Relaxed structures from a DFT study of a vacancy of O next to a vacancy of O in ZrSiO4 (I41/amd)

They can include metastable forms and reference structures, such as a clean host or a free molecule. Learned potentials proposed many of the starting structures, and made any amorphous part.

A periodic cell (O118Si30Zr30), relaxed in DD-r2SCAN (25.7% exact exchange):
178
Lattice="-9.8774 3.2925 -8.9279 3.2925 9.8774 8.9279 9.8774 -3.2925 -8.9279" pbc="T T T"
O 0.007 1.215 -15.942
Si 0.005 0.003 -14.879
O 1.21 3.294 -14.463
O 1.216 -0.003 -13.815
Zr 3.299 0.001 -13.395
Si 0.011 3.295 -13.386
O 3.292 2.082 -12.969
O 0.02 2.081 -12.327
O 0.019 4.509 -12.327
Si -3.293 3.292 -12.072
Zr 0.008 0.003 -11.904
Si 3.289 3.292 -11.9
O 2.085 -0.005 -11.482
O 4.504 -0.002 -11.482
O 2.082 6.588 -11.478
O -4.495 3.291 -10.904
O -2.091 3.294 -10.904
O 2.079 3.292 -10.834
O 4.501 3.292 -10.831
Si 3.294 -0.003 -10.415
Zr -6.561 3.29 -10.43
Zr -0.025 3.295 -10.43
Si 3.292 6.585 -10.412
O 6.585 -1.208 -9.99
O -0.001 1.209 -9.997
O 6.583 1.207 -9.99
O -0.003 5.381 -9.995
O -3.292 1.213 -9.354
O -3.294 5.372 -9.354
O 3.29 1.208 -9.349
O 3.293 5.374 -9.346
O 3.291 7.796 -9.346
Zr -3.293 3.292 -8.989
Si 0 0 -8.93
Si 6.584 0 -8.915
Zr -9.867 3.296 -8.926
Zr 3.281 3.289 -8.926
Si -0.002 6.588 -8.926
O -7.788 3.292 -8.507
O -5.365 3.292 -8.525
O -1.221 3.293 -8.525
O 1.202 3.293 -8.507
O 5.371 3.266 -8.482
O 1.211 -0.002 -7.865
O 5.367 -0.001 -7.86
O 7.802 0.001 -7.86
O -1.212 6.588 -7.86
O 1.209 6.586 -7.86
O 5.375 6.584 -7.86
Zr 3.298 -0.002 -7.44
Si -6.572 3.293 -7.449
Si -0.014 3.292 -7.449
Si 6.58 3.275 -7.414
Zr -3.294 6.576 -7.442
Zr 3.292 6.585 -7.438
O -3.293 2.08 -7.027
O 3.284 2.077 -7.014
O -3.293 4.505 -7.027
O 3.29 4.501 -7.015
O 3.294 8.669 -7.015
O -0.013 2.082 -6.381
O -6.573 4.503 -6.381
O -0.013 4.502 -6.38
O 6.581 4.503 -6.366
O 0.003 8.667 -6.366
O 6.587 -2.092 -6.294
O 6.582 2.092 -6.294
Zr -0.001 0 -5.954
Si -3.293 3.292 -5.965
Si 3.287 3.289 -5.951
Zr -6.585 6.585 -5.954
Zr -0.003 6.58 -5.952
Zr 6.587 6.589 -5.952
Zr 6.584 0 -5.901
O 2.081 -0.001 -5.535
O 4.51 -0.002 -5.497
O 8.659 0.002 -5.497
O -4.503 6.586 -5.529
O -2.083 6.585 -5.527
O 2.08 6.584 -5.528
O 4.504 6.585 -5.528
O -4.501 3.292 -4.891
O -2.085 3.293 -4.891
O 2.075 3.295 -4.887
O 4.499 3.28 -4.884
O 8.666 3.286 -4.884
O -2.082 9.884 -4.884
O 2.085 9.889 -4.884
Si 3.28 -0.003 -4.458
Zr -0.008 3.291 -4.467
Zr 6.583 3.304 -4.465
Si -3.294 6.585 -4.461
Si 3.292 6.585 -4.464
Zr 0.001 9.866 -4.465
O -0.001 1.21 -4.041
O -0.006 5.376 -4.043
O 6.588 5.371 -4.034
O -6.587 7.795 -4.04
O -0.004 7.798 -4.034
O 6.59 7.793 -4.043
O -3.291 1.21 -3.394
O 3.272 1.211 -3.399
O -3.295 5.374 -3.394
O 3.296 5.373 -3.399
O 9.875 5.375 -3.394
O -3.291 7.795 -3.394
O 3.288 7.796 -3.399
Si 0.003 0 -2.972
Zr -3.293 3.292 -2.976
Zr 3.284 3.289 -2.976
Zr 9.882 3.295 -2.974
Si -0.005 6.582 -2.971
Si 6.589 6.587 -2.971
Zr -3.298 9.874 -2.974
O -1.212 3.294 -2.554
O 1.207 3.297 -2.554
O 5.378 3.258 -2.571
O 7.791 3.258 -2.57
O -5.376 9.874 -2.55
O -1.207 9.911 -2.57
O 1.206 9.912 -2.571
O 1.213 0 -1.906
O -1.215 6.583 -1.902
O 1.209 6.582 -1.91
O 5.375 6.588 -1.91
O 7.799 6.587 -1.902
Si -0.002 3.295 -1.487
Si 6.584 3.278 -1.498
Zr -3.298 6.575 -1.477
Zr 3.292 6.585 -1.489
Zr 9.882 6.594 -1.477
Si 0 9.892 -1.498
O 3.293 2.083 -1.069
O 3.298 4.502 -1.07
O 9.871 4.511 -1.059
O -3.287 8.658 -1.059
O 3.286 8.668 -1.07
O -3.291 11.081 -1.067
O 0.002 2.085 -0.421
O 0 4.507 -0.421
O 6.587 4.498 -0.44
O -0.003 8.672 -0.44
O 6.584 8.663 -0.421
Si 3.292 3.292 -0.002
Zr -0.003 6.588 0.003
Zr 6.587 6.582 0.003
Si -3.292 9.874 0.002
O -2.086 6.559 0.447
O 2.081 6.585 0.421
O 4.503 6.584 0.421
O 8.67 6.61 0.447
O 11.09 6.611 0.446
O 2.081 3.294 1.063
O 4.503 3.295 1.064
O -2.081 9.875 1.068
O 2.081 9.875 1.064
Zr -0.006 3.295 1.488
Si 3.292 6.585 1.488
Si 9.881 6.602 1.514
Zr 0.001 9.886 1.486
O 0.003 5.374 1.915
O 6.587 5.373 1.907
O -0.003 7.797 1.907
O 6.581 7.795 1.915
O -3.28 11.96 2.547
O 3.291 5.375 2.554
O 3.293 7.795 2.554
Si 0 6.588 2.976
Si 6.584 6.582 2.976
O -1.211 9.877 3.401
O 1.21 9.877 3.399
O 1.21 6.593 4.043
O 5.374 6.577 4.043
Zr 3.292 6.585 4.465
Si 0 9.877 4.467
O 3.293 8.667 4.888
O 6.565 8.661 5.529
O 2.083 9.877 7.024

A periodic cell (O118Si30Zr30, charge +4), relaxed in r2SCAN:
178
Lattice="-9.9343 3.3114 -8.9818 3.3114 9.9343 8.9818 9.9343 -3.3114 -8.9818" pbc="T T T"
O 0.018 1.223 -16.032
O 1.176 3.372 -14.5
O 1.225 0.001 -13.9
Zr 3.322 0.013 -13.487
Si -0.065 3.186 -13.512
O 3.291 2.101 -13.07
O -0.463 4.495 -12.475
O 0.022 2.098 -12.337
Si 3.313 3.315 -11.992
O 2.087 0.001 -11.555
O 4.522 0.012 -11.559
O 2.116 6.617 -11.556
O 4.521 3.305 -10.916
O 2.068 3.355 -10.937
O -2.137 3.455 -10.827
Si 3.308 0.007 -10.484
Zr -6.812 3.318 -10.489
Si 3.342 6.628 -10.472
Zr 0.086 3.206 -10.356
O 6.609 -1.19 -10.06
O 6.615 1.256 -10.073
O 0.053 5.374 -10.113
O -0.006 1.181 -10.016
O 3.289 1.228 -9.412
O -3.328 1.309 -9.446
O -3.502 5.334 -9.408
O 3.325 5.404 -9.412
O 3.302 7.849 -9.406
Si 6.612 0.041 -9.016
Zr 3.353 3.314 -8.988
Si -0.004 6.58 -9.007
Zr 3.264 9.934 -8.938
Zr -3.231 3.308 -8.848
O -5.385 3.308 -8.702
O -7.846 3.324 -8.564
O 5.411 3.358 -8.593
O -1.167 3.28 -8.512
O 1.249 3.26 -8.537
O 1.213 -0.037 -7.885
O 5.401 0.034 -7.928
O 7.826 0.036 -7.931
O -1.236 6.532 -7.948
O 1.207 6.607 -7.927
O 5.411 6.65 -7.924
Zr 3.288 -0.004 -7.492
Si -6.572 3.334 -7.546
Si 6.632 3.381 -7.541
Zr -3.318 6.641 -7.461
Zr 3.315 6.618 -7.492
Si 0.051 3.271 -7.434
O 3.329 2.078 -7.065
O 3.29 4.52 -7.072
O 3.294 8.716 -7.061
O -3.298 2.097 -7.038
O -3.287 4.523 -7.037
O 6.618 2.161 -6.464
O -6.564 4.547 -6.462
O 0.029 2.057 -6.377
O 0.036 4.501 -6.396
O 6.601 4.58 -6.44
O -0.011 8.707 -6.41
O 6.602 -2.07 -6.26
Zr 6.614 0.095 -6.12
Si -3.299 3.31 -5.95
Si 3.277 3.301 -6.005
Zr -6.613 6.629 -5.989
Zr 0.011 6.571 -6.022
Zr 6.628 6.69 -6.014
Si 3.314 9.93 -5.984
O 8.634 -0.192 -5.559
O -4.52 6.637 -5.573
O -2.081 6.634 -5.582
O 2.094 6.615 -5.578
O 4.54 6.616 -5.571
O 2.142 0.007 -5.529
O 4.618 -0.017 -5.52
O -4.526 3.32 -4.902
O -2.08 3.305 -4.895
O 2.089 3.277 -4.899
O 4.51 3.308 -4.946
O 8.688 3.372 -4.864
O -2.074 9.929 -4.913
O 2.094 9.938 -4.905
Zr 6.53 3.419 -4.616
Si 3.377 0.009 -4.476
Zr -0.005 3.285 -4.46
Si -3.296 6.634 -4.502
Si 3.314 6.612 -4.505
Zr 0.009 9.749 -4.476
O 6.76 1.188 -4.145
O 0.009 5.372 -4.073
O -6.615 7.849 -4.073
O 0.017 7.784 -4.074
O 6.617 7.846 -4.086
O -0.029 1.199 -4.041
O 6.675 5.394 -4.038
O -3.321 1.233 -3.401
O 3.397 1.208 -3.368
O -3.301 5.419 -3.432
O 3.316 5.394 -3.43
O 9.913 5.432 -3.4
O 3.303 7.829 -3.427
O -3.291 7.854 -3.43
Si 7.857 1.241 -2.995
Zr -3.317 3.333 -2.993
Zr 3.276 3.326 -2.99
Zr 10.06 3.445 -2.993
Si 0.012 6.564 -2.985
Si 6.627 6.644 -2.992
Zr -3.306 9.937 -2.998
Zr 3.335 9.887 -2.993
O -1.225 3.316 -2.552
O 1.213 3.29 -2.554
O 5.414 3.345 -2.628
O -5.391 9.954 -2.577
O -1.18 10.017 -2.619
O 1.214 10.011 -2.609
O 7.808 2.857 -2.497
O 1.153 -0.005 -1.908
O -1.207 6.62 -1.926
O 1.227 6.607 -1.918
O 5.406 6.622 -1.926
O 7.839 6.646 -1.908
Si -0.01 3.312 -1.482
Si 6.503 3.258 -1.455
Zr -3.302 6.649 -1.532
Zr 3.316 6.606 -1.497
Si 0.013 10 -1.505
Zr 9.906 6.675 -1.45
O 3.313 2.089 -1.068
O 3.308 4.518 -1.079
O 9.888 4.513 -1.087
O -3.287 8.748 -1.098
O 3.295 8.695 -1.075
O -3.304 11.18 -1.086
O 6.694 4.499 -0.468
O -0.01 2.093 -0.407
O 0.008 4.534 -0.409
O 6.618 8.726 -0.42
O 0.015 8.77 -0.443
Si 3.305 3.312 0.009
Zr 0.008 6.64 -0.006
Zr 6.617 6.644 -0.002
Si 3.302 9.882 0.029
Si -3.302 9.959 -0.012
O 2.087 6.613 0.434
O 4.532 6.614 0.422
O -2.08 6.68 0.394
O 8.708 6.684 0.47
O 11.126 6.693 0.483
O 2.09 3.313 1.091
O 4.532 3.348 1.072
O 2.083 9.921 1.093
O -2.081 9.956 1.06
Zr 0.008 3.311 1.474
Si 3.313 6.616 1.496
Zr -0.001 9.916 1.512
Si 9.911 6.679 1.566
O 6.632 5.411 1.906
O -0.003 7.834 1.93
O 6.633 7.852 1.925
O -0.076 5.389 1.959
O -3.255 12.058 2.523
O 3.315 5.403 2.577
O 3.314 7.829 2.582
Si -0.038 6.621 3.013
Si 6.643 6.628 2.989
Zr 3.319 9.912 3.025
O -1.22 9.945 3.416
O 1.216 9.929 3.434
O 1.191 6.587 4.096
O 5.428 6.64 4.07
Zr 3.349 6.613 4.469
Si -0.009 9.969 4.495
O 3.281 8.697 4.932
O 6.703 8.747 5.611
Si 3.236 9.916 5.998
O 2.044 9.913 7.094

A periodic cell (O118Si30Zr30, charge +1, net moment 1 μB), relaxed in r2SCAN:
178
Lattice="-9.9343 3.3114 -8.9818 3.3114 9.9343 8.9818 9.9343 -3.3114 -8.9818" pbc="T T T"
Zr 0.002 0 -17.956
O -0.004 1.226 -16.034
Si -0.001 0.004 -14.966
O 1.2 3.313 -14.557
O 1.217 0.001 -13.894
Zr 3.316 0.017 -13.475
Si -0.004 3.313 -13.47
O 3.31 2.101 -13.048
O 0.008 2.092 -12.402
O 0.008 4.534 -12.403
Si -3.312 3.31 -12.075
Zr 0.013 0.001 -11.975
Si 3.313 3.317 -11.97
O 4.531 0.005 -11.552
O 2.095 0.003 -11.55
O 2.093 6.624 -11.547
O -4.526 3.31 -10.962
O -2.098 3.313 -10.962
O 2.094 3.314 -10.899
O 4.531 3.316 -10.894
Si 3.314 0.002 -10.477
Zr -6.624 3.311 -10.489
Zr 0 3.311 -10.489
Si 3.311 6.623 -10.473
O 6.622 -1.219 -10.057
O -0.007 1.217 -10.059
O 6.623 1.218 -10.057
O -0.005 5.407 -10.06
O -3.311 1.228 -9.412
O 3.311 1.218 -9.401
O -3.312 5.395 -9.412
O 3.315 5.404 -9.4
O 3.307 7.841 -9.4
Si 6.622 0 -8.991
Zr -3.312 3.311 -9.001
Zr 3.309 3.311 -8.975
Si -0.004 6.621 -8.983
O -7.84 3.319 -8.56
O -5.4 3.317 -8.576
O -1.224 3.305 -8.576
O 1.216 3.304 -8.56
O 5.406 3.282 -8.526
O 1.215 -0.004 -7.914
O 5.407 0 -7.909
O 7.838 0 -7.909
O -1.221 6.615 -7.908
O 1.215 6.615 -7.909
O 5.407 6.63 -7.909
Zr 3.3 -0.001 -7.491
Si -6.616 3.325 -7.495
Si -0.008 3.297 -7.495
Si 6.622 3.298 -7.452
Zr -3.314 6.619 -7.483
Zr 3.311 6.623 -7.483
O -3.314 2.093 -7.068
O 3.315 2.085 -7.052
O -3.31 4.53 -7.068
O 3.312 4.526 -7.057
O 3.309 8.719 -7.057
O -0.007 2.083 -6.418
O -6.617 4.54 -6.418
O -0.008 4.515 -6.42
O 6.621 4.541 -6.402
O 0.001 8.705 -6.402
O 6.623 -2.103 -6.315
O 6.622 2.103 -6.316
Zr 6.622 0 -6.032
Si -3.312 3.311 -5.995
Si 3.312 3.308 -5.984
Zr -6.623 6.629 -5.986
Zr -0.003 6.588 -6.001
Zr 6.624 6.657 -6.001
O 2.11 -0.002 -5.575
O -4.529 6.627 -5.563
O -2.091 6.622 -5.563
O 2.089 6.619 -5.563
O 4.533 6.627 -5.563
O 4.57 -0.001 -5.522
O 8.674 0.001 -5.522
O -4.529 3.315 -4.919
O -2.094 3.308 -4.919
O 2.093 3.31 -4.912
O 4.536 3.304 -4.912
O 8.707 3.308 -4.914
O -2.085 9.937 -4.914
O 2.086 9.941 -4.912
Si 3.315 -0.002 -4.488
Zr -0.005 3.295 -4.493
Zr 6.622 3.418 -4.483
Si -3.31 6.624 -4.489
Si 3.311 6.623 -4.492
Zr 0 9.827 -4.483
O 0 1.21 -4.066
O -0.006 5.387 -4.07
O 6.626 5.433 -4.059
O -6.625 7.845 -4.065
O -0.005 7.813 -4.059
O 6.628 7.859 -4.07
O -3.311 1.216 -3.415
O 3.302 1.219 -3.42
O -3.313 5.406 -3.415
O 3.321 5.403 -3.42
O 9.924 5.403 -3.414
O -3.302 7.842 -3.414
O 3.301 7.843 -3.42
Zr -3.312 3.311 -3.001
Zr 3.297 3.31 -2.993
Zr 9.947 3.314 -2.993
Si -0.005 6.588 -2.982
Si 6.627 6.658 -2.982
Zr -3.325 9.932 -2.993
O -1.221 3.306 -2.57
O 1.215 3.309 -2.568
O 5.418 3.271 -2.598
O 7.829 3.271 -2.598
O -5.406 9.933 -2.566
O -1.207 9.975 -2.598
O 1.204 9.974 -2.598
O 1.217 -0.003 -1.917
O -1.222 6.611 -1.911
O 1.217 6.607 -1.921
O 5.404 6.639 -1.921
O 7.844 6.635 -1.911
Si -0.004 3.309 -1.496
Si 6.623 3.295 -1.503
Zr -3.315 6.617 -1.486
Zr 3.311 6.623 -1.498
Zr 9.937 6.628 -1.486
Si -0.001 9.951 -1.503
O 3.317 2.094 -1.077
O 3.323 4.528 -1.08
O 9.923 4.535 -1.066
O -3.301 8.711 -1.067
O 3.298 8.718 -1.08
O -3.307 11.15 -1.079
O -0.001 2.093 -0.419
O -0.001 4.528 -0.421
O 6.627 4.525 -0.444
O -0.005 8.721 -0.444
O 6.623 8.717 -0.421
Si 3.316 3.312 -0.003
Zr -0.001 6.623 0.006
Zr 6.623 6.623 0.006
Si -3.309 9.936 -0.001
Si 3.306 9.934 -0.003
O 2.091 6.621 0.423
O 4.53 6.624 0.423
O -2.096 6.594 0.456
O 8.717 6.652 0.456
O 11.151 6.652 0.456
O 2.095 3.315 1.068
O 4.532 3.315 1.072
O -2.091 9.942 1.073
O 2.089 9.931 1.072
Zr 0.011 3.312 1.491
Si 3.311 6.623 1.496
Si 9.934 6.636 1.53
Zr 0.001 9.938 1.499
O -0.005 5.399 1.929
O 6.626 5.406 1.918
O -0.004 7.84 1.918
O 6.626 7.846 1.929
O 3.309 5.405 2.571
O 3.313 7.84 2.571
O -3.304 12.042 2.562
Si -0.003 6.623 2.995
Si 6.625 6.622 2.995
Zr 3.31 9.928 2.996
O -1.222 9.935 3.419
O 1.216 9.93 3.419
O 1.214 6.629 4.07
O 5.408 6.617 4.07
Zr 3.311 6.623 4.49
Si -0.002 9.933 4.493
O 3.312 8.712 4.917
O 6.614 8.711 5.561
Si 3.309 9.929 5.993
O 2.091 9.93 7.07

A periodic cell (O118Si30Zr30), relaxed in r2SCAN:
178
Lattice="-9.9343 3.3114 -8.9818 3.3114 9.9343 8.9818 9.9343 -3.3114 -8.9818" pbc="T T T"
O 0.007 1.223 -16.039
Si 0.005 0.003 -14.968
O 1.217 3.313 -14.552
O 1.224 -0.003 -13.898
Zr 3.318 0.002 -13.476
Si 0.01 3.314 -13.467
O 3.311 2.094 -13.048
O 0.02 2.092 -12.401
O 0.019 4.536 -12.401
Si -3.312 3.311 -12.147
Zr 0.007 0.003 -11.976
Si 3.307 3.311 -11.971
O 2.096 -0.004 -11.552
O 4.531 -0.001 -11.552
O 2.093 6.626 -11.548
O -4.523 3.31 -10.971
O -2.101 3.313 -10.971
O 2.09 3.312 -10.899
O 4.528 3.312 -10.896
Si 3.312 -0.003 -10.478
Zr -6.598 3.309 -10.493
Zr -0.026 3.314 -10.493
Si 3.311 6.623 -10.474
O 6.623 -1.215 -10.052
O -0.001 1.217 -10.058
O 6.621 1.215 -10.051
O -0.002 5.412 -10.056
O -3.311 1.221 -9.41
O 3.308 1.216 -9.405
O -3.313 5.401 -9.41
O 3.313 5.404 -9.401
O 3.309 7.841 -9.401
Si 0 0 -8.984
Si 6.622 0 -8.971
Zr -9.924 3.315 -8.98
Zr -3.312 3.311 -9.042
Zr 3.3 3.308 -8.98
Si -0.002 6.626 -8.98
O -7.834 3.311 -8.559
O -5.394 3.311 -8.577
O -1.23 3.312 -8.577
O 1.21 3.312 -8.559
O 5.401 3.284 -8.534
O 1.219 -0.003 -7.912
O 5.397 -0.001 -7.908
O 7.847 0.001 -7.908
O -1.22 6.625 -7.907
O 1.216 6.624 -7.907
O 5.405 6.622 -7.907
Zr 3.316 -0.002 -7.485
Si -6.61 3.312 -7.494
Si -0.014 3.31 -7.494
Si 6.618 3.293 -7.458
Zr -3.313 6.614 -7.487
Zr 3.311 6.623 -7.483
O -3.312 2.091 -7.07
O 3.303 2.088 -7.057
O -3.312 4.532 -7.07
O 3.309 4.528 -7.058
O 3.312 8.718 -7.058
O -0.013 2.092 -6.419
O -6.611 4.53 -6.419
O -0.013 4.528 -6.418
O 6.619 4.53 -6.405
O 0.003 8.716 -6.405
O 6.625 -2.102 -6.33
O 6.62 2.102 -6.33
Zr -0.001 -0.001 -5.99
Si -3.312 3.311 -6.001
Si 3.306 3.308 -5.987
Zr -6.623 6.623 -5.99
Zr -0.003 6.617 -5.989
Zr 6.625 6.628 -5.989
Zr 6.622 0 -5.942
O 2.094 -0.001 -5.57
O -4.531 6.624 -5.563
O -2.094 6.623 -5.561
O 2.091 6.622 -5.562
O 4.531 6.624 -5.562
O 4.54 -0.002 -5.529
O 8.705 0.002 -5.529
O -4.528 3.311 -4.92
O -2.096 3.311 -4.92
O 2.086 3.314 -4.916
O 4.525 3.299 -4.912
O 8.715 3.304 -4.913
O -2.093 9.941 -4.913
O 2.096 9.947 -4.912
Si 3.3 -0.003 -4.485
Zr -0.008 3.309 -4.494
Zr 6.621 3.328 -4.493
Si -3.313 6.623 -4.488
Si 3.311 6.623 -4.49
Zr 0.001 9.918 -4.492
O 0 1.218 -4.066
O -0.006 5.404 -4.067
O 6.626 5.405 -4.059
O -6.625 7.841 -4.065
O -0.004 7.841 -4.059
O 6.628 7.841 -4.067
O -3.31 1.218 -3.414
O 3.291 1.219 -3.419
O -3.314 5.405 -3.414
O 3.315 5.403 -3.419
O 9.931 5.405 -3.414
O -3.31 7.84 -3.414
O 3.307 7.842 -3.419
Si 0.003 0 -2.99
Zr -3.312 3.311 -2.994
Zr 3.303 3.308 -2.994
Zr 9.939 3.314 -2.992
Si -0.005 6.618 -2.988
Si 6.627 6.628 -2.988
Zr -3.317 9.931 -2.992
O -1.22 3.312 -2.57
O 1.215 3.316 -2.57
O 5.407 3.277 -2.587
O 7.837 3.277 -2.586
O -5.406 9.931 -2.566
O -1.215 9.968 -2.586
O 1.215 9.968 -2.587
O 1.22 0 -1.917
O -1.223 6.619 -1.913
O 1.216 6.618 -1.92
O 5.405 6.627 -1.92
O 7.845 6.626 -1.913
Si -0.002 3.314 -1.496
Si 6.622 3.297 -1.507
Zr -3.317 6.613 -1.486
Zr 3.311 6.623 -1.498
Zr 9.939 6.632 -1.486
Si 0 9.949 -1.507
O 3.311 2.094 -1.076
O 3.317 4.529 -1.077
O 9.928 4.539 -1.065
O -3.306 8.707 -1.065
O 3.305 8.716 -1.077
O -3.31 11.145 -1.074
O 0.002 2.096 -0.423
O 0 4.533 -0.423
O 6.625 4.525 -0.442
O -0.003 8.721 -0.442
O 6.621 8.712 -0.423
Si 3.311 3.311 -0.002
Zr -0.003 6.626 0.003
Zr 6.625 6.62 0.003
Si -3.311 9.931 0.002
O -2.098 6.596 0.449
O 2.092 6.623 0.424
O 4.53 6.622 0.424
O 8.719 6.65 0.449
O 11.155 6.65 0.448
O 2.092 3.314 1.07
O 4.53 3.314 1.071
O -2.092 9.932 1.075
O 2.092 9.932 1.071
Zr -0.006 3.314 1.496
Si 3.311 6.623 1.497
Si 9.938 6.641 1.523
Zr 0.001 9.943 1.495
O 0.003 5.404 1.926
O 6.625 5.403 1.918
O -0.003 7.843 1.918
O 6.619 7.842 1.926
O 3.31 5.405 2.57
O 3.312 7.841 2.57
O -3.299 12.029 2.563
Si 0 6.625 2.994
Si 6.622 6.62 2.994
O -1.218 9.933 3.421
O 1.218 9.933 3.419
O 1.218 6.631 4.068
O 5.403 6.615 4.068
Zr 3.311 6.623 4.493
Si 0.001 9.934 4.494
O 3.313 8.716 4.917
O 6.603 8.71 5.563
O 2.094 9.934 7.067
